Relaxed surfaces of Pd3Sn2Se2 (R-3m)

Miller indices refer to the conventional cell with roughly a = 5.8 Å, c = 14.3 Å. A slab's termination, or an adsorbate's site, needn't be the most stable one. Unless it was free, the lattice is the bulk crystal's, which may come from another functional.

A (0001) slab (18 Pd, 12 Se and 12 Sn atoms), relaxed in r2SCAN+rVV10:
42
Lattice="5.8493 0 0 0 10.1313 0 0 0 28.4345" pbc="T T F"
Sn 0 0.162 7.346
Se 2.925 8.446 7.632
Se 0 3.298 7.724
Pd 1.478 9.291 9.448
Pd 4.371 9.291 9.448
Sn 0 6.719 9.543
Sn 2.925 1.724 9.643
Pd 1.422 4.187 9.59
Pd 4.427 4.187 9.59
Pd 2.925 6.831 9.558
Pd 0 1.711 9.652
Se 2.925 5.096 11.256
Se 0 10.042 11.291
Sn 0 3.411 11.894
Sn 2.925 8.423 11.873
Se 2.925 1.709 12.445
Se 0 6.739 12.379
Sn 0 0 14.217
Pd 2.925 0 14.217
Pd 0 5.066 14.217
Sn 2.925 5.066 14.217
Pd 1.458 7.594 14.181
Pd 4.391 7.594 14.181
Pd 1.458 2.538 14.254
Pd 4.391 2.538 14.254
Se 2.925 8.422 15.99
Se 0 3.393 16.056
Sn 0 6.72 16.541
Sn 2.925 1.708 16.561
Se 0 0.089 17.144
Se 2.925 5.035 17.179
Pd 1.422 5.944 18.845
Pd 4.427 5.944 18.845
Pd 0 8.42 18.782
Sn 2.925 8.408 18.791
Pd 2.925 3.301 18.877
Sn 0 3.412 18.891
Pd 1.478 0.841 18.987
Pd 4.371 0.841 18.987
Se 0 6.834 20.71
Se 2.925 1.685 20.803
Sn 0 9.969 21.089

A (0001) slab (9 Pd, 6 Se and 6 Sn atoms), relaxed in r2SCAN+rVV10 with the first 7 atoms held:
21
Lattice="5.8493 0 0 -2.9246 5.0656 0 0 0 27.8665" pbc="T T F"
Sn 0 3.377 11.858
Se 2.925 1.689 12.426
Sn 0 0 14.217
Pd 2.925 0 14.217
Pd -1.462 2.533 14.217
Pd 1.462 2.533 14.217
Se 0 3.377 16.008
Sn 0 0 7.337
Se 0 3.377 7.555
Pd 0 1.725 9.451
Pd -1.431 4.203 9.451
Pd 1.431 4.203 9.451
Sn 2.925 1.689 9.618
Se 0 0 11.221
Sn 2.925 1.689 16.553
Se 0 0 17.105
Pd 1.502 0.867 18.792
Pd 4.348 0.867 18.792
Pd 2.925 3.332 18.792
Sn 0 3.377 18.87
Se 2.925 1.689 20.628

A (01-15) slab (30 Pd, 20 Se and 20 Sn atoms), relaxed in r2SCAN+rVV10 with the first 22 atoms held:
70
Lattice="5.8493 0 0 0 19.3433 0 0 0 26.636" pbc="T T F"
Se 2.925 8.102 11.998
Se 0 17.774 11.998
Pd 0 4.28 12.082
Sn 2.925 4.28 12.082
Sn 0 13.952 12.082
Pd 2.925 13.952 12.082
Se 2.925 0.459 12.166
Se 0 10.13 12.166
Pd 1.462 2.069 13.318
Pd 4.387 2.069 13.318
Sn 0 6.905 13.318
Pd 1.462 11.741 13.318
Pd 4.387 11.741 13.318
Sn 2.925 16.577 13.318
Se 0 3.68 14.47
Se 2.925 13.352 14.47
Se 2.925 5.708 14.638
Pd 0 9.53 14.554
Sn 2.925 9.53 14.554
Se 0 15.38 14.638
Sn 0 19.202 14.554
Pd 2.925 19.202 14.554
Se 0 19.061 7.214
Sn 0 3.27 7.344
Se 2.925 9.507 7.281
Pd 2.925 3.724 7.46
Pd 1.431 1.242 8.526
Pd 4.418 1.242 8.526
Sn 2.925 6.115 8.521
Sn 0 15.493 8.582
Pd 1.475 10.978 8.652
Pd 4.375 10.978 8.652
Se 0 12.741 9.437
Se 2.925 2.77 9.64
Se 0 4.901 9.639
Pd 2.925 8.675 9.6
Se 2.925 14.571 9.606
Pd 0 18.365 9.614
Sn 0 8.889 9.657
Sn 2.925 18.371 9.702
Pd 1.47 6.458 10.845
Pd 4.379 6.458 10.845
Sn 0 1.594 10.905
Sn 2.925 11.431 10.874
Pd 1.475 16.155 10.863
Pd 4.374 16.155 10.863
Sn 0 12.216 15.731
Sn 2.925 2.379 15.762
Pd 1.47 7.352 15.791
Pd 4.379 7.352 15.791
Pd 1.475 16.999 15.773
Pd 4.374 16.999 15.773
Sn 2.925 14.782 16.934
Sn 0 4.922 16.979
Pd 2.925 5.135 17.036
Se 0 8.909 16.997
Se 2.925 11.041 16.996
Pd 0 14.789 17.022
Se 2.925 18.583 17.03
Se 0 1.07 17.199
Pd 1.475 2.832 17.984
Pd 4.375 2.832 17.984
Sn 2.925 7.695 18.115
Pd 1.431 12.568 18.11
Pd 4.418 12.568 18.11
Sn 0 17.66 18.054
Pd 2.925 10.086 19.176
Sn 0 10.54 19.292
Se 2.925 4.303 19.355
Se 0 14.093 19.422
